Relaxed point defects in TmMg2 (P4/nmm)

Each is one defect in a periodic cell, named by the atoms that it adds and removes. Nearby atoms may have rearranged, and its site needn't be the most stable one. Unless it was free, the lattice is the bulk crystal's, which may come from another functional.

One interstitial H atom (HMg8Tm4), relaxed in r2SCAN with the lattice free:
13
Lattice="-3.5725 -3.5725 0 -7.145 -3.5725 11.9116 14.2901 14.29 -23.8232" pbc="T T T"
Tm 11.598 11.604 -22.681
Mg 9.811 9.854 -20.538
Mg 9.811 9.849 -16.967
Tm 6.238 6.246 -13.082
Tm 4.452 4.459 -10.769
Mg 0.848 0.886 -6.884
Mg 0.911 4.459 -6.884
Mg 0.844 0.886 -3.313
Mg 0.916 4.459 -3.313
Tm -0.907 -0.9 -1.17
H -0.907 0.886 -0.014
Mg -4.479 -0.936 3.285
Mg -4.479 -0.931 6.856
